Relaxed structures: P212121 BaSiO3(001) on Fm-3m SrSe(100)

4 cells of BaSiO3(001) on 5 of SrSe(100), with [100] along [011]; the film is strained by −0.9% and −3.3% in the plane and +2.0% along its normal. The learned potential PET-MAD placed the film on the substrate, for up to three pairs of terminations. DFT then relaxed up to 6 Å on each side of the interface, with the rest of the substrate held and the rest of the film rigid, and the same atoms of each slab alone.

The interface (24 Ba, 72 O, 30 Se, 24 Si and 30 Sr atoms), relaxed in r2SCAN+rVV10:
180
Lattice="4.4203 0 0 0 22.1013 0 0 0 50.4" pbc="T T F"
Se 0.001 0.004 7.676
Se 0.001 4.425 7.676
Se 0.001 8.845 7.676
Se 0.001 13.265 7.676
Se 0.001 17.685 7.676
Sr 2.212 2.214 7.757
Sr 2.212 6.634 7.757
Sr 2.212 11.054 7.757
Sr 2.212 15.475 7.757
Sr 2.212 19.895 7.757
Sr 0.005 0.005 10.795
Se 2.211 2.214 10.82
Sr 0.005 4.425 10.795
Se 2.211 6.634 10.82
Sr 0.005 8.845 10.795
Se 2.211 11.054 10.82
Sr 0.005 13.266 10.795
Se 2.211 15.474 10.82
Sr 0.005 17.686 10.795
Se 2.211 19.895 10.82
Se 0 0 13.931
Sr 2.21 2.21 13.931
Se 0 4.42 13.931
Sr 2.21 6.63 13.931
Se 0 8.841 13.931
Sr 2.21 11.051 13.931
Se 0 13.261 13.931
Sr 2.21 15.471 13.931
Se 0 17.681 13.931
Sr 2.21 19.891 13.931
Sr 0 0 17.056
Se 2.21 2.21 17.056
Sr 0 4.42 17.056
Se 2.21 6.63 17.056
Sr 0 8.841 17.056
Se 2.21 11.051 17.056
Sr 0 13.261 17.056
Se 2.21 15.471 17.056
Sr 0 17.681 17.056
Se 2.21 19.891 17.056
Se 0 0.034 20.127
Sr 2.211 2.204 20.116
Se 0.002 4.427 20.124
Sr 2.209 19.921 20.122
Sr 2.213 6.629 20.183
Se 0.002 8.824 20.231
Sr 2.211 11.052 20.238
Se 0 13.272 20.244
Sr 2.209 15.516 20.208
Se 4.419 17.724 20.207
Sr 0.011 4.277 23.141
Se 2.205 20.104 23.141
Sr 4.418 0.188 23.244
Se 2.214 2.25 23.199
Se 2.204 15.643 23.298
Se 2.218 6.453 23.353
Sr 0.013 8.626 23.41
Se 2.212 10.983 23.389
Sr 0.001 13.287 23.44
Sr 4.409 17.974 23.429
O 4.405 19.044 25.804
O 4.4 0.282 25.916
O 0.027 3.038 25.881
O 0.027 8.386 25.923
O 0.008 13.645 25.9
Ba 2.263 4.527 26.193
Ba 2.256 20.883 26.2
Ba 2.292 10.013 26.446
Ba 2.301 15.388 26.407
Si 0.264 1.682 26.675
O 0.009 5.777 26.931
Si 0.312 7.333 27.097
O 0.032 16.61 27.082
Si 0.312 18.184 27.1
O 1.829 1.535 27.233
O 0.025 11.185 27.168
Si 0.312 12.754 27.188
O 1.934 18.347 27.446
O 1.929 7.456 27.492
O 1.932 12.914 27.542
O 4.042 1.761 28.239
O 4.146 18.833 28.527
O 4.141 7.803 28.595
O 4.14 13.383 28.616
Si 2.476 2.112 28.657
O 2.264 3.696 28.802
Si 2.527 18.906 28.894
Si 2.535 7.78 29.011
Si 2.534 13.371 29.031
O 2.208 20.467 29.055
O 2.191 14.892 29.365
O 2.198 9.269 29.474
Ba 0.088 5.018 29.696
Ba 0.053 10.631 29.904
Ba 0.045 16.206 29.888
Ba 0.064 21.695 29.859
O 2.168 1.285 30.005
O 2.272 6.615 30.083
O 2.228 17.935 30.124
O 2.259 12.282 30.162
O 4.345 3.972 32.203
O 4.345 9.498 32.203
O 4.345 15.023 32.203
O 4.345 20.548 32.203
Ba 2.082 2.275 32.533
Ba 2.082 7.8 32.533
Ba 2.082 13.326 32.533
Ba 2.082 18.851 32.533
O 4.355 0.986 33.176
O 4.355 6.511 33.176
O 4.355 12.037 33.176
O 4.355 17.562 33.176
Si 4.042 4.967 33.414
Si 4.042 10.492 33.414
Si 4.042 16.018 33.414
Si 4.042 21.543 33.414
O 2.425 4.877 33.781
O 2.425 10.403 33.781
O 2.425 15.928 33.781
O 2.425 21.453 33.781
O 0.215 4.472 34.889
O 0.215 9.998 34.889
O 0.215 15.523 34.889
O 0.215 21.048 34.889
Si 1.832 4.381 35.257
Si 1.832 9.906 35.257
Si 1.832 15.432 35.257
Si 1.832 20.957 35.257
O 2.144 2.837 35.492
O 2.144 8.362 35.492
O 2.144 13.887 35.492
O 2.144 19.413 35.492
Ba 4.292 1.548 36.139
Ba 4.292 7.073 36.139
Ba 4.292 12.598 36.139
Ba 4.292 18.124 36.139
O 2.136 5.374 36.469
O 2.136 10.899 36.469
O 2.136 16.425 36.469
O 2.136 21.95 36.469
O 4.397 2.588 38.534
O 4.397 8.113 38.534
O 4.397 13.639 38.534
O 4.397 19.164 38.534
Ba 2.265 4.306 38.882
Ba 2.265 9.831 38.882
Ba 2.265 15.356 38.882
Ba 2.265 20.882 38.882
O 0.005 0.057 39.612
O 0.005 5.582 39.612
O 0.005 11.107 39.612
O 0.005 16.633 39.612
Si 0.303 1.625 39.767
Si 0.303 7.15 39.767
Si 0.303 12.676 39.767
Si 0.303 18.201 39.767
O 1.922 1.765 40.092
O 1.922 7.29 40.092
O 1.922 12.816 40.092
O 1.922 18.341 40.092
O 4.129 2.145 41.23
O 4.129 7.67 41.23
O 4.129 13.196 41.23
O 4.129 18.721 41.23
Si 2.5 2.204 41.613
Si 2.5 7.729 41.613
Si 2.5 13.254 41.613
Si 2.5 18.779 41.613
O 2.198 3.756 41.849
O 2.198 9.281 41.849
O 2.198 14.806 41.849
O 2.198 20.331 41.849
Ba 0.052 5.087 42.432
Ba 0.052 10.612 42.432
Ba 0.052 16.137 42.432
Ba 0.052 21.663 42.432
O 2.205 1.108 42.719
O 2.205 6.633 42.719
O 2.205 12.158 42.719
O 2.205 17.684 42.719

The strained slab of P212121 BaSiO3(001) alone (24 Ba, 72 O and 24 Si atoms), relaxed in r2SCAN+rVV10:
120
Lattice="4.4203 0 0 0 22.1013 0 0 0 30.24" pbc="T T F"
O 0.004 2.719 6.728
O 0.003 8.243 6.728
O 0.003 13.767 6.726
O 0.003 19.294 6.726
Ba 2.266 4.286 7.045
Ba 2.266 9.811 7.045
Ba 2.266 15.335 7.043
Ba 2.266 20.861 7.043
O 4.418 0.077 7.624
O 4.418 5.603 7.628
O 4.418 11.127 7.628
O 4.417 16.652 7.624
Si 0.298 1.633 7.845
Si 0.298 7.159 7.847
Si 0.298 12.684 7.846
Si 0.297 18.208 7.844
O 1.926 1.7 8.227
O 1.927 7.227 8.228
O 1.927 12.751 8.227
O 1.926 18.275 8.226
O 4.141 2.08 9.36
O 4.141 7.608 9.361
O 4.141 13.133 9.36
O 4.141 18.657 9.359
Si 2.522 2.223 9.689
Si 2.522 7.749 9.69
Si 2.522 13.275 9.689
Si 2.522 18.799 9.688
O 2.224 3.792 9.841
O 2.224 9.318 9.844
O 2.224 14.844 9.84
O 2.224 20.368 9.839
Ba 0.066 5.074 10.581
Ba 0.066 10.6 10.582
Ba 0.066 16.125 10.581
Ba 0.066 21.649 10.581
O 2.2 1.253 10.92
O 2.201 6.778 10.92
O 2.2 12.306 10.92
O 2.2 17.83 10.92
O 4.352 3.991 12.987
O 4.352 9.517 12.987
O 4.352 15.042 12.987
O 4.352 20.567 12.987
Ba 2.089 2.294 13.318
Ba 2.089 7.819 13.318
Ba 2.089 13.345 13.318
Ba 2.089 18.87 13.318
O 4.362 1.005 13.961
O 4.362 6.53 13.961
O 4.362 12.056 13.961
O 4.362 17.581 13.961
Si 4.049 4.986 14.199
Si 4.049 10.511 14.199
Si 4.049 16.037 14.199
Si 4.049 21.562 14.199
O 2.432 4.896 14.566
O 2.432 10.422 14.566
O 2.432 15.947 14.566
O 2.432 21.472 14.566
O 0.222 4.491 15.674
O 0.222 10.017 15.674
O 0.222 15.542 15.674
O 0.222 21.067 15.674
Si 1.839 4.4 16.042
Si 1.839 9.925 16.042
Si 1.839 15.451 16.042
Si 1.839 20.976 16.042
O 2.151 2.856 16.277
O 2.151 8.381 16.277
O 2.151 13.906 16.277
O 2.151 19.432 16.277
Ba 4.299 1.567 16.924
Ba 4.299 7.092 16.924
Ba 4.299 12.618 16.924
Ba 4.299 18.143 16.924
O 2.143 5.393 17.254
O 2.143 10.919 17.254
O 2.143 16.444 17.254
O 2.143 21.969 17.254
O 4.404 2.607 19.319
O 4.404 8.132 19.319
O 4.404 13.658 19.319
O 4.404 19.183 19.319
Ba 2.272 4.325 19.667
Ba 2.272 9.85 19.667
Ba 2.272 15.376 19.667
Ba 2.272 20.901 19.667
O 0.012 0.076 20.397
O 0.012 5.601 20.397
O 0.012 11.126 20.397
O 0.012 16.652 20.397
Si 0.31 1.644 20.552
Si 0.31 7.169 20.552
Si 0.31 12.695 20.552
Si 0.31 18.22 20.552
O 1.929 1.784 20.877
O 1.929 7.31 20.877
O 1.929 12.835 20.877
O 1.929 18.36 20.877
O 4.136 2.164 22.015
O 4.136 7.689 22.015
O 4.136 13.215 22.015
O 4.136 18.74 22.015
Si 2.507 2.223 22.397
Si 2.507 7.748 22.397
Si 2.507 13.273 22.397
Si 2.507 18.799 22.397
O 2.205 3.775 22.634
O 2.205 9.3 22.634
O 2.205 14.825 22.634
O 2.205 20.351 22.634
Ba 0.059 5.106 23.217
Ba 0.059 10.631 23.217
Ba 0.059 16.156 23.217
Ba 0.059 21.682 23.217
O 2.212 1.127 23.504
O 2.212 6.652 23.504
O 2.212 12.178 23.504
O 2.212 17.703 23.504
